Relaxed surfaces of Ga6CoNi2Cu (P3m1)

Miller indices refer to the conventional cell with roughly a = 4.0 Å, c = 9.7 Å. A slab's termination, or an adsorbate's site, needn't be the most stable one. Unless it was free, the lattice is the bulk crystal's, which may come from another functional.

A (01-12) slab (3 Co, 3 Cu, 18 Ga and 6 Ni atoms), relaxed in RPBE with the first 16 atoms held:
30
Lattice="4.1393 0 0 0 12.2836 0 0 0 21.7982" pbc="T T F"
Ga 0 1.251 6.037
Ga 2.07 7.61 6.052
Cu 2.07 2.821 6.216
Ni 0 8.979 6.34
Ga 0 4.206 6.391
Ga 2.07 10.384 6.488
Ni 2.07 5.248 7.28
Co 0 11.452 7.292
Ga 0 6.833 7.518
Ga 2.07 0.684 7.67
Ga 0 9.43 8.731
Ga 2.07 3.211 8.787
Cu 0 4.845 9.084
Ni 2.07 10.974 9.093
Ga 2.07 6.285 9.52
Ga 0 0.048 9.589
Co 2.07 1.236 10.193
Ni 0 7.36 10.257
Ga 0 2.751 10.52
Ga 2.07 8.974 10.479
Ga 2.07 11.537 11.602
Ga 0 5.375 11.742
Ni 0 0.753 11.998
Cu 2.07 6.95 12.086
Ga 2.07 1.899 12.71
Ga 0 8.214 12.757
Co 0 3.256 12.881
Ni 2.07 9.477 12.909
Ga 2.07 4.521 13.221
Ga 0 10.887 13.185

A (01-12) slab with H added as an adsorbate (6 Co, 6 Cu, 36 Ga, 1 H and 12 Ni atoms), relaxed in RPBE with the first 32 atoms held:
61
Lattice="8.2785 0 0 0 12.2836 0 0 0 21.7982" pbc="T T F"
Ga 0 1.251 6.037
Ga 4.139 1.251 6.037
Ga 2.07 7.61 6.052
Ga 6.209 7.61 6.052
Cu 2.07 2.821 6.216
Cu 6.209 2.821 6.216
Ni 0 8.979 6.34
Ni 4.139 8.979 6.34
Ga 0 4.206 6.391
Ga 4.139 4.206 6.391
Ga 2.07 10.384 6.488
Ga 6.209 10.384 6.488
Ni 2.07 5.248 7.28
Ni 6.209 5.248 7.28
Co 0 11.452 7.292
Co 4.139 11.452 7.292
Ga 0 6.833 7.518
Ga 4.139 6.833 7.518
Ga 2.07 0.684 7.67
Ga 6.209 0.684 7.67
Ga 0 9.43 8.731
Ga 4.139 9.43 8.731
Ga 2.07 3.211 8.787
Ga 6.209 3.211 8.787
Cu 0 4.845 9.084
Cu 4.139 4.845 9.084
Ni 2.07 10.974 9.093
Ni 6.209 10.974 9.093
Ga 2.07 6.285 9.52
Ga 6.209 6.285 9.52
Ga 0 0.048 9.589
Ga 4.139 0.048 9.589
Co 2.063 1.234 10.2
Co 6.216 1.234 10.2
Ni 0 7.351 10.253
Ni 4.139 7.364 10.259
Ga 0 2.747 10.506
Ga 4.14 2.766 10.519
Ga 2.064 8.973 10.477
Ga 6.214 8.973 10.477
Ga 2.073 11.541 11.607
Ga 6.206 11.541 11.607
Ga 0.002 5.361 11.743
Ga 4.14 5.388 11.733
Ni 4.14 0.743 11.993
Ni 8.277 0.755 12.054
Cu 2.066 6.944 12.091
Cu 6.215 6.944 12.09
Ga 2.128 1.987 12.598
Ga 6.152 1.984 12.603
Ga 0.001 8.182 12.765
Ga 4.14 8.204 12.751
Co 0 3.201 12.894
Co 4.14 3.312 12.904
Ni 2.07 9.466 12.899
Ni 6.209 9.466 12.899
Ga 2.053 4.554 13.249
Ga 6.227 4.553 13.247
Ga 0 10.834 13.155
Ga 4.14 10.875 13.18
H 0.02 1.64 13.481

A (01-12) slab with H added as an adsorbate (6 Co, 6 Cu, 36 Ga, 1 H and 12 Ni atoms), relaxed in RPBE with the first 32 atoms held:
61
Lattice="8.2785 0 0 0 12.2836 0 0 0 21.7982" pbc="T T F"
Ga 2.07 4.541 6.054
Ga 6.209 4.541 6.054
Ga 0 10.9 6.092
Ga 4.139 10.9 6.092
Co 0 3.275 6.385
Co 4.139 3.275 6.385
Ni 2.07 9.487 6.375
Ni 6.209 9.487 6.375
Ga 2.07 1.916 6.578
Ga 6.209 1.916 6.578
Ga 0 8.226 6.558
Ga 4.139 8.226 6.558
Cu 2.07 6.962 7.225
Cu 6.209 6.962 7.225
Ni 0 0.762 7.292
Ni 4.139 0.762 7.292
Ga 0 5.393 7.544
Ga 4.139 5.393 7.544
Ga 2.07 11.552 7.68
Ga 6.209 11.552 7.68
Ga 0 2.781 8.731
Ga 4.139 2.781 8.731
Ga 2.07 9.011 8.794
Ga 6.209 9.011 8.794
Co 2.07 1.238 9.093
Co 6.209 1.238 9.093
Ni 0 7.355 9.076
Ni 4.139 7.355 9.076
Ga 0 0.048 9.709
Ga 4.139 0.048 9.709
Ga 2.07 6.285 9.778
Ga 6.209 6.285 9.778
Cu 0 4.844 10.25
Cu 4.139 4.834 10.249
Ni 2.058 10.984 10.217
Ni 6.22 10.984 10.216
Ga 2.065 3.253 10.479
Ga 6.214 3.253 10.479
Ga 0 9.463 10.495
Ga 4.14 9.457 10.496
Ga 2.071 0.704 11.619
Ga 6.208 0.704 11.619
Ga 0 6.878 11.742
Ga 4.14 6.855 11.734
Ni 2.067 5.278 12.035
Ni 6.212 5.278 12.034
Co 4.139 11.479 11.995
Co 8.277 11.444 12.072
Ga 2.132 10.334 12.71
Ga 6.148 10.336 12.713
Ga 4.139 4.241 12.927
Ga 0 4.252 12.928
Ni 0 9.028 12.935
Ni 4.139 8.959 12.928
Cu 2.072 2.855 13.06
Cu 6.207 2.856 13.06
Ga 0 1.332 13.199
Ga 4.139 1.286 13.237
Ga 2.069 7.602 13.23
Ga 6.209 7.603 13.232
H 0.036 10.667 13.505

A (01-12) slab with H added as an adsorbate (6 Co, 6 Cu, 36 Ga, 1 H and 12 Ni atoms), relaxed in RPBE with the first 32 atoms held:
61
Lattice="8.2785 0 0 0 12.2836 0 0 0 21.7982" pbc="T T F"
Ga 0 1.251 6.037
Ga 4.139 1.251 6.037
Ga 2.07 7.61 6.052
Ga 6.209 7.61 6.052
Cu 2.07 2.821 6.216
Cu 6.209 2.821 6.216
Ni 0 8.979 6.34
Ni 4.139 8.979 6.34
Ga 0 4.206 6.391
Ga 4.139 4.206 6.391
Ga 2.07 10.384 6.488
Ga 6.209 10.384 6.488
Ni 2.07 5.248 7.28
Ni 6.209 5.248 7.28
Co 0 11.452 7.292
Co 4.139 11.452 7.292
Ga 0 6.833 7.518
Ga 4.139 6.833 7.518
Ga 2.07 0.684 7.67
Ga 6.209 0.684 7.67
Ga 0 9.43 8.731
Ga 4.139 9.43 8.731
Ga 2.07 3.211 8.787
Ga 6.209 3.211 8.787
Cu 0 4.845 9.084
Cu 4.139 4.845 9.084
Ni 2.07 10.974 9.093
Ni 6.209 10.974 9.093
Ga 2.07 6.285 9.52
Ga 6.209 6.285 9.52
Ga 0 0.048 9.589
Ga 4.139 0.048 9.589
Co 2.067 1.236 10.193
Co 6.212 1.239 10.194
Ni -0.001 7.371 10.241
Ni 4.136 7.351 10.278
Ga 0.003 2.77 10.531
Ga 4.142 2.753 10.514
Ga 2.068 8.968 10.482
Ga 6.21 8.972 10.479
Ga 2.071 11.543 11.595
Ga 6.21 11.545 11.594
Ga 4.147 5.359 11.729
Ga 8.275 5.359 11.686
Ni 0.001 0.79 11.993
Ni 4.145 0.761 11.994
Cu 2.06 6.926 12.107
Cu 6.215 6.941 12.097
Ga 2.07 1.89 12.71
Ga 6.217 1.894 12.729
Ga 4.137 8.215 12.75
Ga 0.001 8.206 12.755
Co 4.135 3.25 12.882
Ni 2.067 9.481 12.9
Ni 6.212 9.479 12.899
Co 0.007 3.282 12.998
Ga 2.074 4.522 13.208
Ga 6.209 4.517 13.197
Ga 4.142 10.892 13.177
Ga 8.277 10.899 13.175
H 0.404 4.085 14.268

A (01-12) slab with OH added as an adsorbate (6 Co, 6 Cu, 36 Ga, 1 H, 12 Ni and 1 O atoms), relaxed in RPBE with the first 32 atoms held:
62
Lattice="8.2785 0 0 0 12.2836 0 0 0 21.7982" pbc="T T F"
Ga 2.07 4.541 6.054
Ga 6.209 4.541 6.054
Ga 0 10.9 6.092
Ga 4.139 10.9 6.092
Co 0 3.275 6.385
Co 4.139 3.275 6.385
Ni 2.07 9.487 6.375
Ni 6.209 9.487 6.375
Ga 2.07 1.916 6.578
Ga 6.209 1.916 6.578
Ga 0 8.226 6.558
Ga 4.139 8.226 6.558
Cu 2.07 6.962 7.225
Cu 6.209 6.962 7.225
Ni 0 0.762 7.292
Ni 4.139 0.762 7.292
Ga 0 5.393 7.544
Ga 4.139 5.393 7.544
Ga 2.07 11.552 7.68
Ga 6.209 11.552 7.68
Ga 0 2.781 8.731
Ga 4.139 2.781 8.731
Ga 2.07 9.011 8.794
Ga 6.209 9.011 8.794
Co 2.07 1.238 9.093
Co 6.209 1.238 9.093
Ni 0 7.355 9.076
Ni 4.139 7.355 9.076
Ga 0 0.048 9.709
Ga 4.139 0.048 9.709
Ga 2.07 6.285 9.778
Ga 6.209 6.285 9.778
Cu 4.139 4.84 10.243
Ni 2.074 10.984 10.211
Ni 6.205 10.984 10.211
Cu 0 4.84 10.251
Ga 2.073 3.249 10.469
Ga 6.205 3.249 10.469
Ga 0 9.431 10.508
Ga 4.139 9.454 10.501
Ga 2.015 0.703 11.645
Ga 6.263 0.703 11.645
Ga 0 6.819 11.802
Ga 4.139 6.857 11.754
Ni 2.068 5.262 12.011
Ni 6.21 5.262 12.011
Co 0 11.426 11.953
Co 4.139 11.45 11.986
Ga 2.065 10.398 12.805
Ga 6.214 10.398 12.805
Ga 0 4.138 12.896
Ga 4.139 4.237 12.925
Ni 0 8.983 12.922
Ni 4.139 9.001 12.914
Cu 2.092 2.832 13.026
Cu 6.187 2.832 13.026
Ga 4.139 1.257 13.202
Ga 2.077 7.634 13.226
Ga 6.201 7.634 13.226
Ga 0 1.076 13.488
O 0 0.845 15.325
H 0 1.699 15.786

A (01-12) slab with OH added as an adsorbate (6 Co, 6 Cu, 36 Ga, 1 H, 12 Ni and 1 O atoms), relaxed in RPBE with the first 32 atoms held:
62
Lattice="8.2785 0 0 0 12.2836 0 0 0 21.7982" pbc="T T F"
Ga 0 1.251 6.037
Ga 4.139 1.251 6.037
Ga 2.07 7.61 6.052
Ga 6.209 7.61 6.052
Cu 2.07 2.821 6.216
Cu 6.209 2.821 6.216
Ni 0 8.979 6.34
Ni 4.139 8.979 6.34
Ga 0 4.206 6.391
Ga 4.139 4.206 6.391
Ga 2.07 10.384 6.488
Ga 6.209 10.384 6.488
Ni 2.07 5.248 7.28
Ni 6.209 5.248 7.28
Co 0 11.452 7.292
Co 4.139 11.452 7.292
Ga 0 6.833 7.518
Ga 4.139 6.833 7.518
Ga 2.07 0.684 7.67
Ga 6.209 0.684 7.67
Ga 0 9.43 8.731
Ga 4.139 9.43 8.731
Ga 2.07 3.211 8.787
Ga 6.209 3.211 8.787
Cu 0 4.845 9.084
Cu 4.139 4.845 9.084
Ni 2.07 10.974 9.093
Ni 6.209 10.974 9.093
Ga 2.07 6.285 9.52
Ga 6.209 6.285 9.52
Ga 0 0.048 9.589
Ga 4.139 0.048 9.589
Co 2.066 1.237 10.189
Co 6.211 1.234 10.187
Ni 0 7.368 10.254
Ni 4.131 7.36 10.276
Ga 4.143 2.738 10.486
Ga 2.066 8.967 10.486
Ga 6.211 8.973 10.479
Ga 8.265 2.787 10.594
Ga 2.078 11.548 11.6
Ga 6.222 11.544 11.599
Ga 0.052 5.345 11.722
Ga 4.161 5.351 11.668
Ni 0.014 0.778 11.996
Ni 4.157 0.758 11.984
Cu 2.07 6.924 12.125
Cu 6.233 6.949 12.091
Ga 2.076 1.956 12.65
Ga 6.23 1.915 12.704
Ga 0.014 8.229 12.743
Co 4.148 3.252 12.836
Ga 4.148 8.212 12.754
Ni 2.08 9.488 12.906
Ni 6.219 9.479 12.904
Co 8.259 3.288 13.072
Ga 6.171 4.55 13.157
Ga 0.007 10.911 13.2
Ga 4.153 10.895 13.181
Ga 2.2 4.605 13.351
O 0.882 4.124 14.742
H 0.365 4.895 15.032

A (11-20) slab (4 Co, 4 Cu, 24 Ga and 8 Ni atoms), relaxed in RPBE:
40
Lattice="7.1694 0 0 0 9.9743 0 0 0 20.3489" pbc="T T F"
Ga 0.021 5.185 6.82
Ga 4.748 6.807 6.925
Ga 0.02 0.032 7.001
Ga 2.342 3.113 6.954
Cu 4.782 4.288 7.026
Ga 2.433 8.187 7.021
Ga 4.651 1.715 7.105
Ni 2.387 5.62 7.13
Co 2.36 0.651 7.193
Ni 4.795 9.244 7.186
Co 5.992 0.668 9.121
Ga 1.214 1.721 9.148
Ga 6.002 3.109 9.058
Ga 3.64 5.177 9.108
Ga 1.191 6.793 9.064
Ga 5.961 8.124 9.11
Ga 3.562 0.031 9.183
Cu 1.199 4.247 9.171
Ni 6.053 5.607 9.17
Ni 1.17 9.209 9.195
Ga 7.147 0.031 11.166
Co 2.407 0.668 11.228
Ga 4.799 1.721 11.201
Cu 4.784 4.247 11.178
Ga 0.055 5.177 11.241
Ni 2.469 5.607 11.179
Ga 2.376 8.124 11.239
Ni 4.755 9.209 11.154
Ga 2.417 3.109 11.29
Ga 4.776 6.793 11.285
Co 5.945 0.651 13.156
Ga 1.066 1.715 13.244
Ni 5.972 5.62 13.219
Ni 1.21 9.244 13.163
Ga 3.605 0.032 13.348
Cu 1.197 4.288 13.323
Ga 6.017 8.187 13.328
Ga 5.927 3.113 13.395
Ga 1.164 6.807 13.424
Ga 3.606 5.185 13.529

A (11-20) slab with H added as an adsorbate (4 Co, 4 Cu, 24 Ga, 1 H and 8 Ni atoms), relaxed in RPBE with the first 20 atoms held:
41
Lattice="7.1694 0 0 0 9.9743 0 0 0 20.3489" pbc="T T F"
Ga 0.021 5.185 5.57
Ga 2.342 3.113 5.704
Ga 4.748 6.807 5.675
Ga 0.02 0.032 5.751
Cu 4.782 4.288 5.776
Ga 2.433 8.187 5.771
Co 2.36 0.651 5.943
Ga 4.651 1.715 5.855
Ni 2.387 5.62 5.88
Ni 4.795 9.244 5.936
Ga 6.002 3.109 7.808
Ga 1.191 6.793 7.814
Ga 3.562 0.031 7.933
Co 5.992 0.668 7.871
Ga 1.214 1.721 7.898
Cu 1.199 4.247 7.921
Ga 3.64 5.177 7.858
Ni 6.053 5.607 7.92
Ga 5.961 8.124 7.86
Ni 1.17 9.209 7.945
Ga 7.148 0.021 9.916
Cu 4.804 4.243 9.949
Ni 2.459 5.612 9.933
Ni 4.765 9.213 9.914
Co 2.387 0.671 9.991
Ga 4.825 1.71 9.981
Ga 2.469 3.122 9.988
Ga 0.054 5.198 9.999
Ga 4.741 6.782 9.985
Ga 2.355 8.142 10.042
Ga 1.108 1.781 11.913
Co 6.015 0.592 11.978
Ni 5.963 5.614 11.982
Ga 5.928 8.134 12.04
Ni 1.18 9.299 11.995
Ga 3.624 0.071 12.104
Cu 1.195 4.316 12.079
Ga 5.929 3.1 12.189
Ga 1.143 6.828 12.224
Ga 3.597 5.2 12.285
H 7.151 9.954 13.016

A (11-20) slab with H added as an adsorbate (4 Co, 4 Cu, 24 Ga, 1 H and 8 Ni atoms), relaxed in RPBE with the first 20 atoms held:
41
Lattice="7.1694 0 0 0 9.9743 0 0 0 20.3489" pbc="T T F"
Ga 0.021 5.185 5.57
Ga 2.342 3.113 5.704
Ga 4.748 6.807 5.675
Ga 0.02 0.032 5.751
Cu 4.782 4.288 5.776
Ga 2.433 8.187 5.771
Co 2.36 0.651 5.943
Ga 4.651 1.715 5.855
Ni 2.387 5.62 5.88
Ni 4.795 9.244 5.936
Ga 6.002 3.109 7.808
Ga 1.191 6.793 7.814
Ga 3.562 0.031 7.933
Co 5.992 0.668 7.871
Ga 1.214 1.721 7.898
Cu 1.199 4.247 7.921
Ga 3.64 5.177 7.858
Ni 6.053 5.607 7.92
Ga 5.961 8.124 7.86
Ni 1.17 9.209 7.945
Ga 7.143 0.061 9.932
Ga 4.792 1.715 9.922
Cu 4.792 4.238 9.942
Ni 2.475 5.596 9.943
Ni 4.769 9.213 9.894
Co 2.416 0.663 9.982
Ga 2.421 3.104 10.038
Ga 0.064 5.235 9.985
Ga 2.362 8.118 9.984
Ga 4.771 6.798 10.056
Ni 1.205 9.242 11.916
Co 5.865 0.685 11.968
Ga 1.083 1.691 12.004
Ni 5.966 5.617 11.978
Ga 6.002 3.143 12.111
Cu 1.203 4.283 12.078
Ga 6.026 8.203 12.108
Ga 3.584 9.922 12.074
Ga 1.152 6.801 12.191
Ga 3.604 5.197 12.298
H 5.116 1.594 13.002

A (11-20) slab with OH added as an adsorbate (4 Co, 4 Cu, 24 Ga, 1 H, 8 Ni and 1 O atoms), relaxed in RPBE with the first 20 atoms held:
42
Lattice="7.1694 0 0 0 9.9743 0 0 0 20.3489" pbc="T T F"
Ga 0.021 5.185 5.57
Ga 2.342 3.113 5.704
Ga 4.748 6.807 5.675
Ga 0.02 0.032 5.751
Cu 4.782 4.288 5.776
Ga 2.433 8.187 5.771
Co 2.36 0.651 5.943
Ga 4.651 1.715 5.855
Ni 2.387 5.62 5.88
Ni 4.795 9.244 5.936
Ga 6.002 3.109 7.808
Ga 1.191 6.793 7.814
Ga 3.562 0.031 7.933
Co 5.992 0.668 7.871
Ga 1.214 1.721 7.898
Cu 1.199 4.247 7.921
Ga 3.64 5.177 7.858
Ni 6.053 5.607 7.92
Ga 5.961 8.124 7.86
Ni 1.17 9.209 7.945
Ga 7.128 0.045 9.942
Ni 2.491 5.583 9.947
Ni 4.767 9.212 9.883
Co 2.418 0.676 9.998
Ga 4.821 1.707 9.969
Ga 2.452 3.109 10.004
Cu 4.826 4.225 9.987
Ga 0.084 5.302 9.975
Ga 4.763 6.794 10.01
Ga 2.346 8.105 9.955
Ga 1.096 1.687 11.92
Ni 1.202 9.217 11.903
Co 5.861 0.608 12.019
Ni 5.976 5.704 11.959
Ga 3.569 9.735 12.035
Cu 1.243 4.3 12.054
Ga 6.009 8.183 12.112
Ga 6.088 3.278 12.155
Ga 1.169 6.806 12.232
Ga 3.616 5.3 12.3
O 5.481 1.954 13.477
H 4.54 2.029 13.713

A (11-20) slab with OH added as an adsorbate (4 Co, 4 Cu, 24 Ga, 1 H, 8 Ni and 1 O atoms), relaxed in RPBE with the first 20 atoms held:
42
Lattice="7.1694 0 0 0 9.9743 0 0 0 20.3489" pbc="T T F"
Ga 0.021 5.185 5.57
Ga 2.342 3.113 5.704
Ga 4.748 6.807 5.675
Ga 0.02 0.032 5.751
Cu 4.782 4.288 5.776
Ga 2.433 8.187 5.771
Co 2.36 0.651 5.943
Ga 4.651 1.715 5.855
Ni 2.387 5.62 5.88
Ni 4.795 9.244 5.936
Ga 6.002 3.109 7.808
Ga 1.191 6.793 7.814
Ga 3.562 0.031 7.933
Co 5.992 0.668 7.871
Ga 1.214 1.721 7.898
Cu 1.199 4.247 7.921
Ga 3.64 5.177 7.858
Ni 6.053 5.607 7.92
Ga 5.961 8.124 7.86
Ni 1.17 9.209 7.945
Ga 7.127 0.003 9.902
Ga 4.787 1.717 9.941
Cu 4.777 4.239 9.942
Ni 4.745 9.214 9.898
Co 2.373 0.694 10.037
Ga 2.399 3.102 10.011
Ga 0.076 5.111 10.024
Ni 2.476 5.574 9.962
Ga 4.82 6.793 9.984
Ga 2.386 8.105 9.962
Co 5.952 0.673 11.901
Ni 1.215 9.181 11.866
Ni 5.996 5.623 11.972
Ga 1.052 1.558 12.148
Ga 5.877 3.122 12.095
Ga 6.015 8.195 12.08
Ga 3.625 9.934 12.078
Cu 1.262 4.418 12.21
Ga 1.16 6.836 12.227
Ga 3.643 5.48 12.265
O 1.697 2.861 13.468
H 2.652 2.783 13.639

A (11-20) slab with OH added as an adsorbate (4 Co, 4 Cu, 24 Ga, 1 H, 8 Ni and 1 O atoms), relaxed in RPBE with the first 20 atoms held:
42
Lattice="7.1694 0 0 0 9.9743 0 0 0 20.3489" pbc="T T F"
Ga 0.021 5.185 5.57
Ga 2.342 3.113 5.704
Ga 4.748 6.807 5.675
Ga 0.02 0.032 5.751
Cu 4.782 4.288 5.776
Ga 2.433 8.187 5.771
Co 2.36 0.651 5.943
Ga 4.651 1.715 5.855
Ni 2.387 5.62 5.88
Ni 4.795 9.244 5.936
Ga 6.002 3.109 7.808
Ga 1.191 6.793 7.814
Ga 3.562 0.031 7.933
Co 5.992 0.668 7.871
Ga 1.214 1.721 7.898
Cu 1.199 4.247 7.921
Ga 3.64 5.177 7.858
Ni 6.053 5.607 7.92
Ga 5.961 8.124 7.86
Ni 1.17 9.209 7.945
Ga 7.166 0.105 9.901
Ga 4.783 1.726 9.92
Cu 4.784 4.257 9.927
Ni 2.463 5.625 9.946
Co 2.409 0.659 9.979
Ga 2.39 3.102 10.002
Ga 0.031 5.194 10.024
Ga 4.804 6.787 10.031
Ga 2.409 8.142 9.96
Ni 4.794 9.187 9.972
Co 5.936 0.731 11.878
Ni 1.209 9.237 11.898
Ga 1.07 1.712 12.021
Ni 5.911 5.52 12.034
Ga 3.594 0.132 12.102
Cu 1.147 4.261 12.115
Ga 1.268 6.793 12.073
Ga 5.894 3.096 12.197
Ga 3.547 4.818 12.227
Ga 6.083 8.355 12.17
O 5.337 6.986 13.378
H 5.883 6.899 14.179
